Relaxed structures from a DFT study of cyclo[C(CCH2)CCHCHCH] adsorbed on Ru/Si-terminated CsCl-type RuSi(110)

They can include metastable forms and reference structures, such as a clean host or a free molecule. Learned potentials proposed many of the starting structures, and made any amorphous part.

A slab (C7H5Ru32Si32), relaxed in rev-vdW-DF2 with the first 32 atoms held:
76
Lattice="10.1525 0 0 -3.3842 9.5719 0 0 0 22.5" pbc="T T F"
Ru 0.846 1.196 6
Si 3.384 1.196 6
Ru 5.922 1.196 6
Si 8.46 1.196 6
Si 0 3.59 6
Ru 2.538 3.59 6
Si 5.076 3.59 6
Ru 7.614 3.59 6
Ru -0.846 5.982 6
Si 1.692 5.982 6
Ru 4.23 5.982 6
Si 6.768 5.982 6
Si -1.692 8.375 6
Ru 0.846 8.375 6
Si 3.384 8.375 6
Ru 5.922 8.375 6
Si 0 0 8.072
Ru 2.538 0 8.072
Si 5.076 0 8.072
Ru 7.614 0 8.072
Ru -0.846 2.393 8.072
Si 1.692 2.393 8.072
Ru 4.23 2.393 8.072
Si 6.768 2.393 8.072
Si -1.692 4.786 8.072
Ru 0.846 4.786 8.072
Si 3.384 4.786 8.072
Ru 5.922 4.786 8.072
Ru -2.538 7.179 8.072
Si 0 7.179 8.072
Ru 2.538 7.179 8.072
Si 5.076 7.179 8.072
Ru 5.908 1.213 10.083
Ru 2.551 3.541 10.14
Ru 7.576 3.61 10.074
Ru -0.878 5.99 10.071
Ru 4.22 5.973 10.08
Ru 0.869 8.354 10.053
Ru 5.95 8.364 10.112
Ru 0.852 1.178 10.213
Si 3.404 1.18 10.234
Si 8.444 1.212 10.159
Si -0.033 3.613 10.151
Si 5.072 3.585 10.2
Si 1.704 5.987 10.151
Si 6.753 5.97 10.179
Si -1.681 8.36 10.223
Si 3.395 8.37 10.165
Ru 7.616 0.009 12.105
Ru 9.185 2.492 12.114
Ru 0.842 4.844 12.086
Ru 5.862 4.824 12.13
Ru 2.575 7.17 12.128
Ru 4.3 2.321 12.23
Si 3.364 4.758 12.217
Ru -2.497 7.138 12.199
Si 0.054 7.145 12.215
Si 5.115 7.235 12.227
Ru -0.647 9.423 12.151
Si 1.776 9.535 12.239
Si 6.709 2.387 12.284
Si 1.459 2.553 12.299
Si -1.696 4.861 12.278
Si 10.002 0.199 12.394
C 2.383 1.769 13.691
C -2.38 9.185 13.779
C 2.12 0.421 14.206
C -2.658 7.852 14.281
C 3.508 2.304 14.428
H 6.476 7.681 14.643
H 3.611 3.363 14.667
H -1.905 7.405 14.941
C 3.094 0.183 15.265
C 3.902 1.282 15.386
H -0.223 8.838 15.848
H 4.715 1.397 16.102

A slab (C7H5Ru32Si32), relaxed in rev-vdW-DF2 with the first 32 atoms held:
76
Lattice="10.1525 0 0 -3.3842 9.5719 0 0 0 22.5" pbc="T T F"
Ru 0.846 1.196 6
Si 3.384 1.196 6
Ru 5.922 1.196 6
Si 8.46 1.196 6
Si 0 3.59 6
Ru 2.538 3.59 6
Si 5.076 3.59 6
Ru 7.614 3.59 6
Ru -0.846 5.982 6
Si 1.692 5.982 6
Ru 4.23 5.982 6
Si 6.768 5.982 6
Si -1.692 8.375 6
Ru 0.846 8.375 6
Si 3.384 8.375 6
Ru 5.922 8.375 6
Si 0 0 8.072
Ru 2.538 0 8.072
Si 5.076 0 8.072
Ru 7.614 0 8.072
Ru -0.846 2.393 8.072
Si 1.692 2.393 8.072
Ru 4.23 2.393 8.072
Si 6.768 2.393 8.072
Si -1.692 4.786 8.072
Ru 0.846 4.786 8.072
Si 3.384 4.786 8.072
Ru 5.922 4.786 8.072
Ru -2.538 7.179 8.072
Si 0 7.179 8.072
Ru 2.538 7.179 8.072
Si 5.076 7.179 8.072
Ru 0.884 1.205 10.008
Ru 5.88 8.354 10.036
Ru 5.931 1.161 10.104
Ru 2.518 3.617 10.085
Ru -0.87 5.921 10.142
Ru 4.185 5.987 10.073
Ru 0.812 8.342 10.075
Si 3.399 1.177 10.162
Si 8.515 1.169 10.217
Si 0.011 3.568 10.227
Si 5.059 3.603 10.156
Si 1.687 5.979 10.197
Si 6.737 6.005 10.164
Si -1.722 8.402 10.182
Si 3.358 8.356 10.154
Ru 7.639 3.525 10.252
Ru 4.221 2.406 12.099
Ru 5.804 4.875 12.114
Ru 2.501 7.24 12.119
Ru -2.549 7.254 12.121
Ru -0.834 9.561 12.137
Ru -0.561 2.171 12.176
Si 1.792 2.323 12.172
Ru 0.895 4.746 12.218
Si -0.005 7.158 12.171
Ru 4.299 9.565 12.156
Si 5.092 0.06 12.271
Si 3.324 4.797 12.258
Si 5.107 7.285 12.252
Si 6.579 2.562 12.412
Si 8.216 4.958 12.352
Si 6.772 9.412 12.951
C 7.773 2.003 13.743
C -0.918 4.182 13.742
C 8.95 2.793 14.113
C 7.936 0.625 14.239
C 0.176 4.904 14.316
C -0.224 1.857 14.561
H 0.019 5.958 14.557
C 9.379 0.487 14.689
H 7.147 0.14 14.819
H 0.775 2.126 14.908
H 0.81 4.39 15.048
H 6.221 9.49 15.598
